Relaxed crystal structures

GaSiCN (Pmm2), relaxed in r2SCAN:
{"group": "Pmm2", "cell": {"a": 3.112, "b": 3.118, "c": 4.418}, "sites": [["Ga", "1a", 0, 0, 0], ["N", "1b", 0, 0.5, 0.2842], ["Si", "1d", 0.5, 0.5, 0.5113], ["C", "1c", 0.5, 0, 0.7322]]}
